Relaxed structures: amorphous SiO2/HfO2 with an oxide layer of 50% Ga and 50% Ra

Each slab has the added oxide between SiO2 below and HfO2 above. Learned potentials melted, quenched and relaxed it. DFT then relaxed only its middle, for up to 12 steps.

A slab (Ga4Hf24O106Ra4Si24), relaxed in r2SCAN:
162
Lattice="10.5 0 0 0 10.5 0 0 0 29" pbc="T T F"
O 0.125 0.099 5.066
O 0.422 7.996 5.124
O 2.744 9.601 5.273
O 8.546 9.056 5.37
O 8.246 1.367 5.491
Si 1.164 9.407 5.532
O 8.871 6.288 5.633
O 7.656 3.997 5.675
Si 9.131 0.048 5.773
Si 9.46 7.758 5.854
O 4.395 0.877 6.223
O 6.388 6.367 6.21
O 4.925 8.612 6.288
Si 7.702 5.45 6.409
Si 7.792 2.586 6.48
Si 3.871 9.848 6.458
O 3.899 6.18 6.931
O 3.931 3.467 7.034
Si 5.206 7.167 6.971
O 6.352 2.299 7.134
O 1.158 9.436 7.144
Si 4.771 2.083 7.266
O 9.299 10.493 7.402
O 9.624 7.905 7.489
O 8.867 2.793 7.691
Si 3.706 4.853 7.866
Si 10.282 9.322 7.95
O 7.91 5.144 8.015
O 3.472 9.816 8.046
O 5.641 7.363 8.536
O 2.251 5.004 8.565
O 4.45 1.598 8.779
Si 8.786 3.986 8.802
O 10.254 4.646 8.873
Si 4.16 0.109 9.244
O 4.711 4.701 9.224
O 10.279 9.347 9.548
O 5.598 9.924 9.481
Si 1.149 4.505 9.612
Si 5.747 8.339 9.805
O 1.358 2.995 10.236
O 8.429 3.548 10.277
O 3.038 0.178 10.367
O 7.223 8.15 10.439
Si 4.875 4.397 10.848
O 1.274 5.408 10.933
O 4.604 8.129 10.925
Si 10.479 9.059 11.111
O 6.149 3.485 11.296
O 1.004 7.861 11.322
O 3.558 3.632 11.397
Si 2.095 3.07 11.691
Si 7.713 3.316 11.712
O 0.698 10.386 11.692
Si 2.288 0.131 11.753
O 5.042 5.695 11.774
Si 7.554 8.568 11.958
O 9.159 8.757 12.012
Si 1.232 6.48 12.135
O 7.976 1.776 12.163
O 2.365 1.6 12.45
O 6.832 9.938 12.425
Hf 4.496 7.313 12.672
O 3.081 9.564 12.655
O 1.154 3.602 12.895
O 8.348 4.246 12.887
O 2.669 6.567 12.879
O 6.815 7.443 12.904
Si 7.396 0.726 13.249
O 0.088 6.238 13.231
Ga 9.83 4.744 13.933
O 6.194 1.41 14.082
O 8.544 0.257 14.306
Si 2.863 9.534 14.291
Ga 7.358 6.623 14.47
O 1.308 9.231 14.538
Hf 1.671 2.502 14.596
O 3.465 3.242 14.588
O 3.953 8.356 14.601
O 3.27 0.508 14.854
Ga 4.616 1.862 14.895
O 0.321 3.85 15.235
O 5.783 6.031 15.161
O 8.252 8.149 15.202
O 8.645 5.524 15.292
Hf 9.904 9.492 15.299
O 0.384 1.033 15.566
Ra 2.45 6.151 15.745
O 0.14 7.676 16.212
Ra 8.144 2.37 16.254
Ra 5.797 9.302 16.493
O 5.258 1.812 16.589
Ga 8.942 6.909 16.603
O 2.176 2.295 16.91
Si 1.002 1.162 17.083
Hf 5.723 5.58 17.163
O 9.542 9.838 17.23
O 4.179 4.317 17.494
O 4.466 7.108 17.46
O 7.236 7.053 17.457
O 1.751 10.278 17.539
O 7.094 4.132 17.822
Hf 4.08 2.437 18.081
O 10.406 1.688 18.175
Hf 0.455 8.348 18.187
O 7.28 0.364 18.422
O 2.024 7.265 18.393
O 9.499 6.999 18.476
O 4.254 0.268 18.576
Hf 9.134 0.384 19.311
O 5.822 5.831 19.412
Hf 3.957 7.155 19.426
Hf 2.331 0.1 19.517
O 5.556 2.332 19.517
Ra 0.723 4.452 19.484
Hf 7.545 7.263 19.482
O 5.825 8.591 19.487
O 0.45 9.792 19.623
Hf 5.837 0.119 19.759
O 2.725 2.03 19.844
Hf 6.766 3.954 19.756
O 8.344 2.133 20.091
O 8.238 5.42 20.138
O 3.095 5.558 20.137
O 3.197 8.968 20.147
O 8.362 9.079 20.084
O 4.577 0.296 21.71
O 9.829 0.298 21.721
O 4.577 3.803 21.715
O 9.828 3.8 21.722
O 4.576 7.296 21.712
O 9.829 7.295 21.721
O 2.05 0.296 21.907
O 7.302 0.297 21.911
O 2.047 3.8 21.902
O 7.303 3.798 21.912
O 2.047 7.294 21.908
O 7.301 7.298 21.914
Hf 3.166 2.049 22.189
Hf 8.419 2.047 22.202
Hf 3.167 5.547 22.194
Hf 8.419 5.549 22.205
Hf 3.165 9.045 22.191
Hf 8.417 9.048 22.204
Hf 0.584 0.296 23.302
Hf 5.827 0.296 23.296
Hf 0.585 3.797 23.303
Hf 5.831 3.798 23.299
Hf 0.582 7.295 23.306
Hf 5.827 7.297 23.3
O 1.732 2.05 23.719
O 4.534 2.048 23.664
O 6.976 2.047 23.723
O 9.789 2.047 23.676
O 1.731 5.543 23.726
O 6.975 5.546 23.727
O 4.533 5.556 23.673
O 9.786 5.553 23.682
O 1.732 9.044 23.725
O 4.534 9.049 23.665
O 6.976 9.048 23.727
O 9.79 9.049 23.675

A slab (Ga4Hf24O106Ra4Si24), relaxed in r2SCAN:
162
Lattice="10.5 0 0 0 10.5 0 0 0 29" pbc="T T F"
O 7.008 1.477 5.111
O 7.602 4.289 5.144
O 7.91 9.407 5.196
O 3.692 1.853 5.311
O 3.615 4.779 5.411
O 8.846 6.849 5.369
O 2.352 7.379 5.487
O 5.194 10.15 5.515
O 0.074 8.82 5.719
O 2.514 9.981 5.813
Si 6.789 10.482 5.755
Si 7.038 2.917 5.881
Si 9.007 8.393 5.922
Si 7.943 5.652 6.016
Si 3.836 0.393 6.065
Si 3.943 3.288 6.066
Si 2.973 6.073 6.234
Si 1.629 8.667 6.207
O 6.534 6.389 6.328
O 5.534 3.272 6.421
O 8.116 2.613 7.047
O 1.665 5.462 6.985
O 4.109 6.675 7.24
O 2.869 3.189 7.295
O 8.678 5.124 7.38
O 6.96 10.434 7.376
O 8.649 8.45 7.52
O 0.127 3.354 7.599
O 3.984 0.674 7.67
Si 5.672 6.67 7.66
Si 1.584 4.051 7.763
O 1.655 8.47 7.833
Si 9.042 3.619 7.894
Si 7.398 9.168 8.296
O 6.181 8.06 8.355
O 5.913 5.393 8.628
Si 3.741 0.517 9.226
O 1.975 4.06 9.357
Si 1.506 8.981 9.35
O 8.748 3.461 9.479
O 2.321 10.389 9.541
O 10.499 9.277 9.803
O 7.848 9.515 9.778
O 5.063 0.014 10.034
O 3.851 2.008 10.002
O 2.272 7.842 10.123
Si 5.503 5.488 10.244
O 9.286 1.071 10.282
Si 3.101 3.492 10.367
O 6.78 2.032 10.505
O 4.493 4.255 10.471
Si 9.226 9.977 10.516
Si 8.393 2.376 10.638
O 4.655 6.831 10.63
Si 5.389 1.363 10.96
O 6.784 5.272 11.186
Si 3.187 7.217 11.288
O 2.414 5.829 11.594
O 2.384 3.272 11.787
O 8.448 7.075 11.969
O 8.781 2.771 12.149
O 9.057 9.6 12.063
O 0.146 4.56 12.367
O 5.031 1.262 12.458
Si 1.747 4.65 12.453
O 3.314 8.275 12.482
Si 7.386 5.978 12.559
O 0.412 7.828 12.708
Si 9.347 8.135 12.851
Si 9.458 3.826 13.216
Ra 5.984 9.183 13.37
O 8.269 4.907 13.464
O 6.28 6.562 13.515
Ga 1.763 8.837 13.473
O 2.281 4.705 13.941
O 1.407 10.489 14.001
O 8.707 8.279 14.305
O 10.02 3.252 14.625
Ra 3.214 1.601 14.677
O 2.031 7.85 15.001
Ga 2.027 6.038 15.113
O 6.807 0.258 15.553
O 4.508 9.167 15.621
Ra 9.545 10.391 15.718
O 3.601 6.191 16.113
Ra 7.513 6.267 16.074
O 0.582 5.745 16.22
O 2.376 3.621 16.355
Ga 3.316 8.051 16.425
Hf 0.316 3.643 16.553
Ga 3.852 4.545 16.877
Hf 5.685 10.182 16.938
O 5.65 4.362 17.212
O 3.918 0.848 17.309
O 0.483 1.776 17.29
O 9.017 4.276 17.346
O 9.562 7.886 17.687
O 1.841 8.151 17.679
O 6.811 8.546 17.743
Hf 0.575 6.65 18.062
O 4.255 8.165 18.182
O 8.952 0.616 18.494
O 0.639 4.576 18.584
O 5.968 0.826 18.688
O 3.637 4.718 18.698
O 7.322 5.886 19.085
Hf 0.461 1.129 19.161
Hf 5.73 4.516 19.203
Hf 3.861 1.123 19.256
Hf 8.928 4.5 19.312
O 2.129 10.348 19.349
Hf 5.856 8.086 19.424
O 2.134 2.412 19.536
O 7.352 3.204 19.53
Hf 2.763 8.444 19.542
Hf 8.883 8.395 19.481
Hf 7.584 1.12 19.727
O 1.911 6.574 19.734
Hf 2.188 4.411 19.877
O 9.781 6.454 19.901
O 9.954 2.712 20.075
O 4.78 2.817 20.084
O 5.019 6.345 20.106
O 7.292 9.485 20.111
O 4.543 9.634 20.087
O 10.243 9.666 20.074
O 3.424 1.047 21.68
O 8.673 1.03 21.679
O 3.424 4.541 21.673
O 8.673 4.531 21.674
O 3.423 8.049 21.677
O 8.673 8.033 21.677
O 0.703 1.04 21.875
O 5.953 1.038 21.872
O 0.703 4.538 21.875
O 5.952 4.538 21.869
O 0.701 8.043 21.877
O 5.952 8.041 21.871
Hf 4.837 2.788 22.158
Hf 10.089 2.787 22.161
Hf 4.841 6.29 22.155
Hf 10.091 6.287 22.16
Hf 4.836 9.79 22.162
Hf 10.087 9.79 22.164
Hf 2.173 1.043 23.267
Hf 7.422 1.033 23.264
Hf 2.178 4.54 23.261
Hf 7.425 4.533 23.259
Hf 2.175 8.043 23.263
Hf 7.424 8.033 23.262
O 3.471 2.796 23.635
O 8.718 2.781 23.632
O 3.474 6.293 23.627
O 8.722 6.277 23.632
O 3.469 9.794 23.637
O 8.718 9.778 23.638
O 1.028 2.792 23.691
O 6.276 2.786 23.686
O 1.033 6.292 23.686
O 6.28 6.287 23.683
O 1.026 9.795 23.692
O 6.276 9.786 23.69

A slab (Ga4Hf24O106Ra4Si24), relaxed in r2SCAN:
162
Lattice="10.5 0 0 0 10.5 0 0 0 29" pbc="T T F"
O 9.705 2.914 5.241
O 0.666 5.363 5.159
O 2.442 7.147 5.528
O 4.953 0.424 5.599
O 10.183 0.298 5.668
O 7.594 1.298 5.679
O 0.193 8.203 5.765
O 2.316 9.972 5.765
Si 9.18 1.547 6.017
Si 10.303 4.247 5.974
O 4.221 5.457 6.007
Si 0.956 6.766 5.982
O 5.508 2.968 6.135
O 4.506 8.368 6.227
Si 0.749 9.684 6.231
Si 6.073 1.426 6.281
O 6.653 5.391 6.272
Si 3.874 9.891 6.302
O 9.153 5.271 6.433
Si 3.725 6.947 6.464
Si 5.353 4.503 6.652
O 0.578 3.699 7.295
Si 7.882 5.614 7.278
O 9.308 1.839 7.616
O 0.909 6.389 7.581
O 6.154 0.969 7.847
O 7.91 7.113 7.928
O 0.769 9.697 7.864
O 3.804 10.355 7.866
O 3.369 6.848 8.061
O 5.13 4.514 8.273
Si 10.492 2.656 8.391
O 7.689 4.542 8.499
Si 4.909 0.551 8.816
O 1.204 1.643 8.769
Si 2.011 6.292 8.767
Si 0.818 0.114 9.178
Si 6.302 4.648 9.381
O 4.26 1.872 9.521
O 2.015 4.868 9.552
Si 7.697 7.129 9.564
O 9.879 3.402 9.659
O 9.823 0.156 9.825
O 7.428 8.672 9.829
O 6.381 6.189 9.909
O 1.81 7.361 9.995
O 5.458 10.223 10.065
O 1.818 10.153 10.362
O 6.038 3.535 10.531
O 8.845 6.642 10.59
Si 4.67 2.679 10.864
Si 6.703 9.625 10.873
Si 2.166 4.521 11.147
Si 9.918 3.372 11.263
O 3.564 3.763 11.311
O 4.162 7.085 11.284
Si 9.387 0.4 11.365
Si 2.581 7.26 11.429
O 7.809 0.125 11.496
O 0.971 3.596 11.714
O 9.587 1.918 11.83
O 8.915 4.41 11.911
Si 1.552 9.978 11.96
O 4.778 1.661 12.13
O 2.091 5.842 12.093
Si 8.661 6.026 12.136
O 6.115 8.839 12.143
O 10.445 10.037 12.267
O 2.139 8.516 12.387
Ga 5.526 7.014 12.463
O 7.085 6.127 12.616
O 2.294 0.691 12.735
O 9.615 6.601 13.244
Si 3.741 1.224 13.341
Ga 5.647 9.308 13.899
O 5.027 7.576 14.171
O 4.313 10.475 14.173
O 3.417 2.501 14.267
O 8.663 1.898 14.598
O 7.15 9.61 14.816
Ra 0.652 3.09 14.884
Ga 8.559 0.203 15.244
Ra 8.062 6.986 15.347
Ra 2.339 7.441 15.613
O 5.779 2.005 15.796
Hf 4.453 3.507 15.769
O 9.831 9.611 15.855
Hf 7.617 2.854 16.034
O 2.718 4.636 16.02
O 6.117 4.573 15.992
O 9.117 4.308 16.121
O 8.204 1.037 17.075
Ra 5.747 10.123 17.174
O 0.709 5.893 17.737
O 3.581 8.725 17.687
O 0.897 0.587 17.844
O 4.233 3.316 17.773
O 0.75 3.365 17.841
O 4.236 5.979 17.844
O 7.932 8.689 17.76
O 7.704 5.977 17.88
O 0.768 8.565 17.856
Hf 9.617 9.894 17.913
O 7.6 3.423 18.027
Hf 9.489 4.74 18.143
Hf 2.432 4.774 18.129
Hf 5.99 4.926 18.26
Ga 2.221 9.827 18.411
O 2.82 0.937 19.275
O 6.006 1.145 19.258
Hf 0.805 2.029 19.313
O 9.458 0.933 19.417
Hf 0.671 7.297 19.424
Hf 4.19 7.497 19.368
Hf 7.697 7.505 19.371
Hf 7.803 2.032 19.46
Hf 4.327 2.199 19.509
O 2.452 6.24 19.575
O 9.449 6.223 19.595
O 5.95 6.325 19.659
O 2.489 3.477 19.809
O 9.496 3.465 19.808
O 5.882 8.762 19.788
O 9.507 8.774 19.822
O 5.877 3.651 19.894
O 2.407 8.761 19.944
O 0.706 2.383 21.523
O 4.209 2.38 21.518
O 7.707 2.384 21.517
O 0.715 7.633 21.504
O 4.209 7.632 21.515
O 7.708 7.634 21.508
O 0.714 4.908 21.707
O 4.212 4.908 21.708
O 7.712 4.911 21.706
O 0.712 10.163 21.701
O 4.213 10.159 21.714
O 7.71 10.162 21.709
Hf 2.462 3.792 22.001
Hf 5.962 3.794 21.997
Hf 9.46 3.796 22.002
Hf 2.461 9.045 21.993
Hf 5.962 9.046 21.999
Hf 9.461 9.049 21.987
Hf 0.711 1.128 23.102
Hf 4.212 1.131 23.103
Hf 7.712 1.133 23.101
Hf 0.714 6.385 23.091
Hf 4.213 6.379 23.098
Hf 7.713 6.384 23.093
O 2.461 2.425 23.477
O 5.959 2.425 23.472
O 9.455 2.429 23.479
O 2.464 5.234 23.523
O 5.962 5.233 23.521
O 9.463 5.239 23.521
O 2.456 7.677 23.468
O 5.965 7.674 23.471
O 9.463 7.679 23.458
O 2.458 10.482 23.522
O 5.964 10.483 23.529
O 9.463 10.484 23.519

A slab (Ga4Hf24O106Ra4Si24), relaxed in r2SCAN:
162
Lattice="10.5 0 0 0 10.5 0 0 0 30" pbc="T T F"
O 6.724 8.22 5.435
O 9.567 7.525 5.456
O 1.742 6.793 5.912
O 4.538 7.1 5.956
Si 8.147 7.855 6.224
Si 0.199 6.823 6.434
Si 5.357 8.448 6.373
O 7.968 3.675 6.605
O 10.166 5.298 6.684
Si 3.17 6.574 6.684
O 4.016 9.436 6.715
O 6.979 1.038 6.897
O 5.403 3.307 6.885
O 3.407 5.007 6.936
O 8.493 9.266 7.006
O 7.877 6.436 7.069
Si 6.842 2.643 7.233
Si 8.683 5.002 7.29
O 6.141 8.973 7.73
Si 7.304 10.127 7.718
O 0.11 7.643 7.836
Si 4.506 4.257 7.851
O 3.148 7.397 8.089
Si 3.329 9.028 8.164
O 1.824 9.548 8.413
O 6.963 2.756 8.842
O 5.345 5.358 8.765
O 3.683 3.305 8.863
O 8.854 4.557 8.864
Si 0.592 8.653 9
O 7.638 0.006 9.244
O 9.391 1.949 9.49
O 4.172 9.455 9.479
O 10.077 9.801 9.483
Si 8.317 3.214 9.623
Si 9.032 0.42 9.961
O 1.723 1.953 10.015
Si 3.251 2.598 10.229
Si 5.45 5.788 10.334
O 0.885 7.745 10.289
O 4.366 6.968 10.551
O 4.408 1.641 10.849
Si 4.559 8.56 10.784
O 6.867 6.343 10.929
O 7.879 3.454 11.112
O 6.154 8.788 11.086
Si 1.159 2.783 11.324
O 5.128 4.5 11.257
O 8.908 7.772 11.327
O 0.162 4.078 11.376
O 2.656 3.471 11.521
O 8.9 0.41 11.589
Si 0 7.734 11.627
Si 7.294 7.738 11.682
O 3.491 8.902 11.979
Si 4.683 1.422 12.444
O 0.499 1.776 12.401
O 0.627 6.47 12.452
O 0.433 8.965 12.553
O 6.007 0.606 12.814
Ga 8.025 3.796 12.835
Si 0.16 4.953 12.76
Si 9.567 1.142 12.88
Si 5.141 4.349 12.878
O 3.392 0.704 13.127
O 4.693 2.835 13.254
O 7.182 8.022 13.27
Si 3.42 9.618 13.444
O 9.247 4.971 13.479
O 4.222 5.473 13.542
O 8.619 2.224 13.617
O 6.563 4.478 13.616
O 1.294 4.41 13.806
Ga 6.338 9.604 13.884
Ga 2.554 5.663 14.003
O 9.976 0.164 14.113
Si 0.393 9.343 14.118
O 4.613 9.064 14.322
O 2.033 9.577 14.427
O 10.42 8.233 15.166
O 2.649 6.769 15.367
O 7.182 10.084 15.393
Ra 6.184 1.964 15.706
Ra 10.201 3.031 15.991
Ra 7.782 7.707 16.153
Ga 2.329 10.496 16.322
Hf 1.189 7.275 16.531
O 4.02 0.447 16.603
O 0.751 0.782 16.595
O 0.341 5.533 16.665
O 6.684 4.121 17.39
O 1.768 9.065 17.408
Ra 4.171 5.104 17.511
O 1.894 3.672 18.192
O 2.039 6.594 18.333
O 6.21 6.615 18.328
O 9.22 9.216 18.305
O 6.014 1.344 18.429
O 9.22 1.267 18.41
O 9.38 3.947 18.45
O 6.007 9.29 18.387
O 9.27 6.52 18.476
Hf 0.445 0.002 18.554
Hf 4.338 0.081 18.612
O 2.394 0.881 18.729
Hf 0.547 5.099 18.788
Hf 7.67 5.142 18.753
Hf 7.632 10.402 18.918
O 4.148 3.551 19.697
O 3.905 8.909 19.657
Hf 2.309 2.561 19.878
Hf 5.831 7.75 19.913
O 0.698 8.916 19.915
Hf 9.35 2.568 20.014
Hf 2.372 7.68 20.026
Hf 9.358 7.837 19.987
Hf 5.807 2.557 20.067
O 7.483 3.702 20.16
O 0.461 1.16 20.345
O 0.594 3.689 20.336
O 7.622 8.949 20.303
O 4.286 1.093 20.447
O 4.118 6.519 20.426
O 7.631 1.167 20.497
O 0.57 6.402 20.458
O 7.579 6.425 20.478
O 2.345 2.317 22.111
O 5.856 2.318 22.108
O 9.35 2.324 22.108
O 2.353 7.566 22.103
O 5.848 7.569 22.105
O 9.348 7.572 22.102
O 2.35 5.037 22.299
O 5.849 5.039 22.295
O 9.349 5.044 22.303
O 2.347 10.289 22.3
O 5.849 10.291 22.305
O 9.348 10.294 22.299
Hf 0.598 0.909 22.592
Hf 4.098 0.903 22.591
Hf 7.599 0.909 22.593
Hf 0.601 6.156 22.586
Hf 4.099 6.155 22.586
Hf 7.598 6.158 22.585
Hf 2.348 3.57 23.694
Hf 5.85 3.572 23.69
Hf 9.349 3.571 23.694
Hf 2.348 8.817 23.689
Hf 5.848 8.818 23.692
Hf 9.348 8.822 23.687
O 0.596 2.276 24.069
O 4.101 2.275 24.06
O 7.603 2.277 24.068
O 0.6 4.719 24.117
O 4.1 4.717 24.116
O 7.596 4.72 24.115
O 0.601 7.525 24.057
O 4.099 7.523 24.061
O 7.598 7.526 24.06
O 0.597 9.966 24.116
O 4.095 9.965 24.119
O 7.599 9.967 24.118

A slab (Ga4Hf24O106Ra4Si24), relaxed in r2SCAN:
162
Lattice="10.5 0 0 0 10.5 0 0 0 30" pbc="T T F"
O 8.241 4.316 5.472
O 5.349 4.508 5.605
O 0.232 5.026 5.591
O 10.277 2.437 5.994
O 2.716 5.594 6.005
O 0.695 7.567 6.062
Si 9.689 3.949 6.178
O 0.072 10.287 6.24
Si 6.854 4.629 6.287
O 8.18 1.117 6.434
Si 1.188 6.043 6.409
O 2.595 9.152 6.421
Si 3.985 4.705 6.53
O 5.634 1.477 6.654
Si 0.996 9.025 6.728
Si 9.772 1.103 6.792
O 3.477 3.138 6.769
O 6.851 6.189 6.797
O 5.046 8.304 7.233
Si 7.044 1.832 7.349
O 6.988 3.467 7.438
Si 4.295 1.884 7.466
Si 3.743 9.258 7.57
Si 5.669 6.847 7.736
O 3.729 0.395 7.783
O 9.613 4.097 7.805
O 4.532 5.652 7.781
O 0.929 5.877 8.02
O 0.747 9.041 8.339
O 9.845 1.242 8.443
O 7.288 1.22 8.845
Si 10.188 5.199 8.843
O 4.702 2.615 8.85
O 3.22 8.6 8.963
O 8.946 6.193 9.128
O 6.398 7.083 9.161
Si 8.701 1.24 9.637
Si 1.799 9.165 9.604
Si 7.743 6.805 10.043
O 2.353 0.048 10.247
O 0.156 4.49 10.211
Si 4.288 3.029 10.343
O 2.8 3.692 10.407
O 5.652 9.757 10.363
O 9.089 2.48 10.602
O 7.95 8.274 10.669
O 8.307 0.178 10.797
O 1.075 8.305 10.75
Ga 4.08 0.072 10.896
O 4.928 4.398 11.023
O 2.207 6.069 11.112
Si 7.102 9.589 11.051
O 4.628 1.772 11.306
Si 10.152 3.452 11.327
Si 3.358 4.956 11.431
O 7.731 5.856 11.359
Si 1.198 7.129 11.85
O 0.801 2.648 12.157
O 10.216 6.587 12.191
O 9.292 4.175 12.5
Si 8.84 5.777 12.582
O 4.232 6.148 12.593
O 3.702 9.785 12.621
O 6.801 9.696 12.662
O 2.906 4.123 12.88
Ga 3.711 7.896 13.05
O 1.928 7.646 13.203
Ra 7.137 2.459 13.35
Si 1.891 2.903 13.319
O 2.846 1.636 13.58
Si 3.505 0.22 14.027
O 8.221 6.05 13.994
Ga 4.134 5.03 14.067
Si 6.104 9.425 14.095
O 5.112 8.127 14.234
O 5.168 0.306 14.456
O 1.198 3.485 14.688
O 5.242 3.79 14.71
O 7.227 9.381 15.216
O 2.672 10.05 15.158
O 2.851 5.56 15.292
O 7.951 1.51 15.719
Si 1.944 4.347 15.915
Ra 7.446 6.851 16.262
Ga 4.757 3.473 16.505
Hf 6.724 0.409 16.627
O 2.921 3.245 16.575
Ra 3.123 8.011 16.612
O 0.878 4.887 17.009
O 5.366 5.111 17.136
O 5.466 1.928 17.184
O 5.788 8.896 17.344
Ra 0.531 1.558 17.442
O 7.2 0.531 18.579
O 1.944 9.903 18.594
O 1.553 7.072 18.835
O 9.51 7.058 18.804
O 9.676 10.196 18.784
O 9.709 3.622 18.856
Hf 0.228 5.353 18.893
O 4.22 7.045 18.941
O 4.216 3.437 19.015
Hf 5.354 5.208 19.105
O 4.616 0.018 19.223
Hf 5.657 1.848 19.345
Hf 5.565 8.65 19.268
Hf 0.458 8.743 19.323
O 6.747 6.683 19.354
O 6.786 3.817 19.451
O 1.906 1.746 20.032
O 1.699 4.982 20.227
Hf 8.386 0.109 20.309
Hf 8.494 3.335 20.445
O 7.17 8.928 20.438
Hf 2.932 10.487 20.351
Hf 2.912 3.347 20.523
Hf 2.888 6.986 20.47
Hf 8.321 7.157 20.474
O 7.119 1.704 20.734
O 9.32 5.303 20.847
O 9.615 1.701 20.934
O 4.243 5.292 20.923
O 4.253 8.631 20.928
O 9.609 8.727 20.94
O 1.756 8.751 20.858
O 4.311 1.781 20.987
O 3.118 3.493 22.584
O 8.367 3.486 22.584
O 3.117 6.988 22.583
O 8.366 6.99 22.583
O 3.116 10.486 22.582
O 8.366 10.489 22.584
O 0.397 3.487 22.78
O 5.646 3.488 22.781
O 0.395 6.983 22.78
O 5.646 6.989 22.779
O 0.393 10.486 22.78
O 5.647 10.489 22.78
Hf 4.534 1.737 23.064
Hf 9.782 1.738 23.066
Hf 4.532 5.238 23.067
Hf 9.782 5.235 23.067
Hf 4.532 8.739 23.066
Hf 9.781 8.735 23.066
Hf 1.87 3.487 24.17
Hf 7.119 3.487 24.17
Hf 1.869 6.984 24.17
Hf 7.118 6.988 24.169
Hf 1.868 10.485 24.167
Hf 7.12 10.488 24.171
O 3.166 1.739 24.535
O 8.417 1.74 24.541
O 3.166 5.24 24.542
O 8.414 5.238 24.538
O 3.167 8.737 24.54
O 8.417 8.738 24.542
O 0.725 1.737 24.593
O 5.974 1.737 24.595
O 0.723 5.235 24.596
O 5.972 5.239 24.594
O 0.725 8.735 24.59
O 5.975 8.74 24.593

A slab (Ga4Hf24O106Ra4Si24), relaxed in r2SCAN:
162
Lattice="10.5 0 0 0 10.5 0 0 0 29" pbc="T T F"
O 6.974 1.133 5.001
O 1.548 0.157 5.226
O 4.211 0.313 5.182
O 9.504 0.503 5.191
O 8.792 3.213 5.191
Si 8.408 1.641 5.59
O 10.424 8.464 5.719
O 9.564 5.928 5.84
Si 5.689 0.572 5.852
Si 2.854 0.858 5.898
Si 0.152 10.073 5.885
O 3.076 2.492 5.973
Si 8.686 4.574 6.136
O 7.142 5.053 6.118
O 6.045 9.573 6.346
Si 9.586 7.378 6.617
O 4.683 4.481 6.735
O 8.088 7.968 6.716
O 5.433 1.809 6.889
Si 4.251 2.934 7.034
O 8.391 1.663 7.225
Si 5.97 5.375 7.182
O 5.741 6.997 7.261
Si 6.633 8.383 7.259
O 2.651 0.529 7.508
O 0.215 10.229 7.521
O 0.504 2.255 7.563
O 9.149 4.119 7.63
Si 9.465 2.589 8.027
Si 1.196 0.878 8.142
O 10.138 7.206 8.15
O 3.826 2.789 8.574
O 6.43 4.784 8.618
O 6.766 9.087 8.701
O 1.494 4.424 9.108
O 3.792 5.533 9.172
Si 3.087 4.058 9.338
O 9.296 2.206 9.572
Si 10.286 7.042 9.736
O 4.739 7.933 9.723
O 1.121 1.012 9.771
Si 5.844 9.085 10.014
Si 6.478 4.313 10.206
O 1.269 7.471 10.244
O 5.216 0.044 10.34
Si 4.425 6.474 10.338
O 5.802 2.828 10.371
O 10.13 5.511 10.413
O 9.107 7.964 10.364
Si 10.456 1.808 10.627
Si 1.147 4.503 10.752
O 2.838 3.789 10.911
O 7.826 4.262 11.047
O 5.581 5.501 10.966
Si 5.772 1.385 11.191
O 0.405 3.187 11.33
O 6.667 8.487 11.29
O 7.337 0.922 11.366
O 3.509 6.874 11.62
Si 1.874 7.114 11.745
Si 8.199 8.121 11.698
O 9.914 0.929 11.845
Ga 9.03 5.157 12.041
O 1.441 5.542 12.02
Si 8.464 0.508 12.422
O 4.921 1.53 12.522
O 8.404 6.805 12.589
O 8.66 9.392 12.6
O 1.533 8.165 12.84
Ra 3.875 3.922 13.291
Ra 4.007 9.471 13.542
O 9.732 4.513 13.577
O 8.088 1.156 13.84
Ra 10.043 8.03 14.841
O 6.823 9.593 14.905
O 1.522 3.73 15.024
Si 10.418 4.145 14.998
Si 7.624 0.449 15.247
O 4.882 7.585 15.181
O 2.267 8.322 15.55
O 9.592 2.901 15.646
O 3.93 5.02 15.802
O 9.011 0.046 16.022
O 10.272 5.454 15.976
O 3.984 0.17 16.14
O 7.819 6.999 16.117
O 6.715 1.417 16.157
Hf 6.394 8.184 16.315
Ra 7.134 4.435 16.467
Hf 3.511 6.953 16.53
Ga 10.033 1.425 16.615
Ga 2.502 4.17 16.558
Ga 2.5 9.751 16.703
O 1.229 0.62 16.874
O 2.005 5.771 17.413
Hf 5.243 0.915 17.529
O 5.264 6.969 17.699
O 5.358 2.882 17.859
O 6.204 9.528 17.915
Hf 0.036 5.979 17.962
O 2.821 8.354 17.997
O 2.467 3.186 18.116
O 9.934 7.839 18.143
O 10.12 2.072 18.343
O 9.086 4.682 18.341
Hf 1.588 1.411 18.799
O 3.294 0.308 18.859
O 6.602 4.917 19.205
O 5.885 1.016 19.509
Hf 5.721 6.574 19.598
O 0.846 10.22 19.622
O 0.718 5.037 19.685
O 8.398 10.3 19.746
Hf 5.982 3.088 19.759
Hf 9.69 3.489 19.768
Hf 9.803 8.929 19.801
Hf 2.65 9.042 19.841
O 4 5.644 19.932
Hf 6.583 9.718 19.923
Hf 2.624 4.289 19.954
O 7.533 7.791 20.246
O 4.555 8.29 20.324
O 1.054 2.602 20.395
O 7.925 2.735 20.386
O 4.118 2.865 20.435
O 1.022 7.865 20.419
O 2.617 3.94 22.021
O 6.128 3.938 22.024
O 9.624 3.94 22.024
O 2.62 9.188 22.016
O 6.128 9.188 22.018
O 9.623 9.188 22.017
O 2.619 1.411 22.216
O 6.125 1.41 22.213
O 9.621 1.412 22.219
O 2.623 6.66 22.217
O 6.121 6.658 22.213
O 9.62 6.659 22.217
Hf 0.87 2.527 22.508
Hf 4.371 2.525 22.5
Hf 7.873 2.529 22.506
Hf 0.87 7.774 22.498
Hf 4.372 7.775 22.501
Hf 7.871 7.776 22.499
Hf 2.62 5.188 23.608
Hf 6.121 5.191 23.607
Hf 9.62 5.189 23.61
Hf 2.62 10.435 23.603
Hf 6.123 10.439 23.603
Hf 9.621 10.436 23.604
O 0.87 1.082 24.034
O 4.372 1.084 24.026
O 7.871 1.086 24.033
O 0.873 3.892 23.984
O 4.368 3.893 23.972
O 7.876 3.894 23.982
O 0.87 6.336 24.031
O 4.373 6.336 24.034
O 7.867 6.337 24.031
O 0.873 9.139 23.973
O 4.372 9.143 23.972
O 7.874 9.142 23.974
